Relaxed structures from a DFT study of interstitial F in amorphous In-Ga-Zn oxide (In:Ga:Zn = 2:3:1)

They can include metastable forms and reference structures, such as a clean host or a free molecule. Learned potentials proposed many of the starting structures, and made any amorphous part.

A periodic cell (FGa36In24O102Zn12, charge -1), relaxed in r2SCAN:
175
Lattice="12.9451 0 0 0 12.9451 0 0 0 12.9451" pbc="T T T"
Ga 3.491 9.199 0.042
In 0.016 3.46 0.195
O 0.355 1.326 0.284
In 2.844 5.776 0.294
O 5.68 0.135 0.444
Zn 5.019 3.394 0.352
O 11.962 5.314 0.374
O 10.202 9.186 0.355
O 0.713 11.595 0.532
In 7.764 0.29 0.671
O 6.932 3.372 0.65
Ga 12.752 6.94 0.656
O 9.243 1.851 0.986
O 6.538 6.432 1.048
O 1.711 4.139 1.095
O 0.026 9.269 1.397
In 1.964 0.745 1.454
O 3.873 2.158 1.488
O 1.48 6.97 1.523
O 6.9 9.308 1.547
O 4.221 4.808 1.589
In 8.148 7.618 1.695
In 11.066 1.152 1.817
O 8.963 5.236 1.946
O 3.117 9.476 1.882
O 11.863 3.05 2.045
Ga 10.995 8.95 2.013
O 8.485 11.788 2.02
Ga 7.87 2.81 2.156
O 11.655 7.189 2.162
Ga 12.879 11.229 2.217
In 11.002 5.097 2.318
In 5.13 0.652 2.438
Ga 2.919 3.575 2.394
Ga 1.483 8.712 2.518
O 11.142 10.738 2.523
O 7.1 1.214 2.569
Zn 5.555 5.808 2.662
Ga 7.163 10.675 2.717
O 12.761 0.082 2.765
O 3.149 12.578 2.794
O 9.479 8.487 3.015
Ga 3.772 10.802 3.015
O 5.504 11.445 3.043
O 1.864 2.116 3.206
Zn 0.978 5.946 3.329
O 6.534 4.165 3.449
O 1.05 10.387 3.412
Zn 0.141 3.032 3.639
O 8.966 3.306 3.607
O 7.38 6.727 3.69
O 10.424 0.753 3.816
O 2.384 4.707 3.83
Ga 8.297 5.096 3.757
In 9.744 11.703 3.755
O 12.401 4.866 3.918
O 1.188 7.733 4.066
O 4.636 6.497 4.288
O 8.177 10.479 4.28
O 4.86 1.637 4.383
Ga 12.332 0.171 4.646
O 9.872 5.909 4.571
Ga 9.708 7.766 4.667
O 3.306 10.247 4.747
In 2.784 0.906 4.756
Ga 5.665 3.288 4.78
In 9.184 1.918 5.133
Ga 1.547 10.792 5.124
O 12.617 1.911 5.179
Ga 3.4 5.472 5.155
O 11.251 8.683 5.242
O 11.291 11.71 5.294
O 1.139 12.556 5.284
In 6.229 7.163 5.41
O 5.907 9.209 5.36
O 7.944 0.28 5.479
Ga 0.087 8.089 5.476
O 4.411 4.08 5.845
In 11.378 5.01 5.885
Ga 7.545 9.945 5.892
O 4.045 12.53 5.944
O 8.395 8.098 6.003
Ga 4.687 10.586 5.977
In 5.916 0.639 6.136
O 6.877 2.726 6.101
O 10.119 3.353 6.282
O 12.749 6.599 6.422
O 0.734 9.663 6.381
O 6.386 11.391 6.49
O 2.376 1.977 6.624
O 7.309 5.552 6.648
Ga 0.554 2.349 6.743
O 2.62 6.187 6.653
In 11.277 10.233 6.724
O 0.17 4.117 6.865
O 8.986 10.647 7.094
Ga 8.405 12.484 7.134
O 9.835 0.676 7.379
Ga 8.551 6.721 7.358
F 5.42 7.482 7.427
Ga 6.795 3.952 7.518
O 10.242 6.082 7.502
Zn 3.666 3.318 7.571
Ga 1.054 5.604 7.561
Zn 3.133 0.347 7.689
O 4.215 10.258 7.745
O 4.857 1.427 7.833
O 12.812 1.458 8.18
In 9.959 2.648 8.206
Zn 3.697 6.537 8.264
O 10.979 8.773 8.336
In 2.178 9.85 8.288
O 2.013 11.898 8.305
Zn 5.704 11.309 8.432
O 5.256 4.214 8.49
O 11.775 11.365 8.52
O 7.158 12.871 8.452
O 2.401 4.589 8.743
Ga 11.347 6.886 8.738
Zn 0.362 12.604 8.739
O 8.009 3.228 8.774
O 8.036 7.669 8.825
O 0.163 6.435 9.021
O 2.729 8.037 9.023
Zn 10.49 12.747 9.028
In 8.894 9.578 9.063
O 11.249 3.988 9.199
O 6.849 10.12 9.436
In 6.087 8.112 9.522
O 0.546 9.428 9.64
Ga 4.96 1.429 9.682
O 3.123 1.547 9.705
Ga 11.778 9.936 9.797
O 4.806 6.524 9.863
O 10.497 1.434 9.987
In 12.414 2.386 10.012
O 9.397 11.506 10.033
Ga 5.236 4.716 10.314
In 7.484 12.304 10.434
O 10.656 6.427 10.493
In 1.265 7.636 10.462
O 5.306 12.675 10.468
Ga 7.673 2.772 10.572
Ga 2.264 4.423 10.56
O 0.416 0.388 10.677
O 5.838 2.744 10.66
O 10.201 9.209 10.717
Ga 10.569 4.611 10.808
Ga 2.048 1.248 11.116
O 1.216 2.987 11.142
O 8.075 1.16 11.428
O 8.903 3.941 11.352
O 6.437 5.404 11.541
O 1.602 5.873 11.525
O 12.092 10.88 11.529
O 3.847 4.304 11.573
O 6.496 8.384 11.567
O 11.404 3.176 11.781
Zn 9.97 1.725 11.948
Ga 10.403 7.765 11.899
O 1.937 9.126 12.037
O 12.412 7.97 12.073
In 9.941 10.932 12.189
Ga 4.539 12.364 12.171
O 7.851 11.408 12.315
Ga 12.655 12.676 12.295
O 2.91 0.28 12.416
Ga 5.775 6.936 12.374
O 4.635 10.544 12.499
Ga 0.312 9.787 12.555
Zn 6.568 9.946 12.682
O 9.055 6.887 12.791
O 10.856 12.907 12.834
In 8.006 5.059 12.928
O 4.07 7.448 12.85

A periodic cell (FGa36In24O102Zn12, charge -1), relaxed in HSE06:
175
Lattice="12.9451 0 0 0 12.9451 0 0 0 12.9451" pbc="T T T"
Ga 3.479 9.199 0.03
In 0.017 3.435 0.19
O 0.448 1.324 0.25
In 2.829 5.777 0.278
O 10.21 9.205 0.345
Zn 5.03 3.416 0.365
O 11.994 5.293 0.379
O 5.683 0.115 0.467
O 0.695 11.569 0.521
Ga 12.756 6.934 0.646
In 7.757 0.282 0.685
O 6.941 3.402 0.666
O 9.231 1.833 0.99
O 1.722 4.119 1.063
O 6.547 6.447 1.067
In 2.038 0.797 1.438
O 0.025 9.25 1.389
O 3.891 2.172 1.505
O 1.478 6.961 1.513
O 4.211 4.826 1.575
O 6.923 9.328 1.553
In 8.14 7.635 1.714
In 11.023 1.139 1.848
O 8.98 5.184 1.946
O 3.117 9.478 1.871
O 11.86 3.015 2.021
Ga 11.001 8.936 1.996
O 8.489 11.802 2.035
O 11.645 7.173 2.138
Ga 7.88 2.813 2.151
Ga 12.883 11.235 2.209
In 11.014 5.084 2.285
Ga 2.915 3.598 2.388
In 5.139 0.654 2.453
Ga 1.482 8.711 2.501
O 11.16 10.712 2.531
O 7.092 1.226 2.554
Zn 5.554 5.801 2.671
Ga 7.166 10.693 2.725
O 12.714 0.078 2.76
O 3.16 12.591 2.779
O 9.495 8.474 3.015
Ga 3.768 10.809 2.999
O 5.502 11.446 3.036
O 1.878 2.125 3.206
Zn 0.958 5.952 3.341
O 1.068 10.397 3.387
O 6.529 4.179 3.472
Zn 0.127 3.007 3.625
O 8.94 3.287 3.627
O 7.402 6.726 3.694
In 9.772 11.672 3.744
O 10.392 0.732 3.833
O 2.391 4.736 3.813
Ga 8.306 5.089 3.753
O 12.381 4.844 3.893
O 1.162 7.748 4.048
O 4.656 6.495 4.308
O 8.186 10.495 4.283
O 4.861 1.644 4.387
Ga 12.341 0.154 4.645
O 9.865 5.903 4.591
Ga 9.713 7.757 4.67
O 3.316 10.264 4.731
In 2.787 0.911 4.755
Ga 5.66 3.296 4.793
In 9.18 1.908 5.141
Ga 1.554 10.783 5.104
O 12.621 1.891 5.175
Ga 3.403 5.479 5.154
O 11.245 8.68 5.267
O 11.299 11.698 5.294
O 1.152 12.547 5.253
In 6.245 7.176 5.404
O 5.917 9.214 5.356
O 7.907 0.317 5.515
Ga 0.083 8.094 5.478
O 4.383 4.072 5.838
In 11.374 4.999 5.88
Ga 7.548 9.95 5.886
O 4.051 12.544 5.934
O 8.396 8.1 6
Ga 4.692 10.595 5.966
O 6.847 2.743 6.125
In 5.896 0.658 6.152
O 10.129 3.329 6.287
O 12.763 6.575 6.375
O 0.749 9.661 6.365
O 6.391 11.391 6.487
O 2.365 1.966 6.617
O 2.62 6.188 6.649
Ga 0.547 2.344 6.741
O 7.305 5.564 6.671
In 11.263 10.234 6.729
O 0.163 4.111 6.856
O 8.98 10.649 7.099
Ga 8.377 12.48 7.138
O 9.806 0.67 7.393
Ga 8.562 6.723 7.351
F 5.448 7.509 7.427
Ga 6.794 3.963 7.535
Ga 1.048 5.601 7.547
O 10.253 6.09 7.496
Zn 3.658 3.324 7.574
Zn 3.126 0.341 7.685
O 4.196 10.281 7.722
O 4.848 1.41 7.856
O 12.815 1.461 8.185
In 9.947 2.638 8.208
Zn 3.705 6.583 8.247
O 10.975 8.779 8.34
In 2.177 9.861 8.287
O 2.002 11.895 8.303
Zn 5.722 11.266 8.427
O 5.257 4.206 8.503
O 11.768 11.36 8.516
O 7.149 12.836 8.473
O 2.384 4.59 8.733
O 8.012 3.231 8.782
Ga 11.333 6.889 8.752
O 8.073 7.663 8.83
Zn 0.357 12.604 8.754
O 0.154 6.455 8.994
O 2.714 8.053 9.014
Zn 10.478 12.74 9.025
In 8.897 9.584 9.064
O 11.229 3.97 9.204
O 6.855 10.079 9.434
In 6.144 8.074 9.547
O 0.542 9.43 9.636
Ga 4.95 1.429 9.705
O 3.12 1.54 9.738
O 4.828 6.531 9.838
Ga 11.777 9.936 9.794
O 10.501 1.429 9.982
In 12.403 2.383 10.007
O 9.386 11.502 10.041
Ga 5.225 4.727 10.317
In 1.26 7.643 10.443
In 7.49 12.324 10.448
Ga 2.249 4.43 10.546
O 10.653 6.418 10.503
O 5.325 12.687 10.497
Ga 7.671 2.784 10.582
O 0.411 0.389 10.684
O 5.842 2.749 10.664
O 10.198 9.207 10.711
Ga 10.558 4.6 10.806
Ga 2.031 1.256 11.139
O 1.196 2.998 11.117
O 8.081 1.173 11.43
O 8.888 3.968 11.357
O 1.609 5.892 11.504
O 12.082 10.879 11.521
O 3.829 4.315 11.552
O 6.409 5.409 11.569
O 6.503 8.372 11.588
O 11.399 3.171 11.781
Zn 9.979 1.708 11.949
Ga 10.398 7.771 11.902
O 1.925 9.123 12.032
O 12.399 7.963 12.072
In 9.95 10.935 12.173
Ga 4.548 12.359 12.18
O 7.867 11.419 12.316
Ga 12.67 12.679 12.307
O 2.93 0.285 12.418
Ga 5.767 6.942 12.404
O 4.631 10.537 12.493
Ga 0.3 9.782 12.551
Zn 6.571 9.952 12.684
O 9.068 6.894 12.829
In 8.002 5.08 12.934
O 4.06 7.447 12.852
O 10.88 12.917 12.851
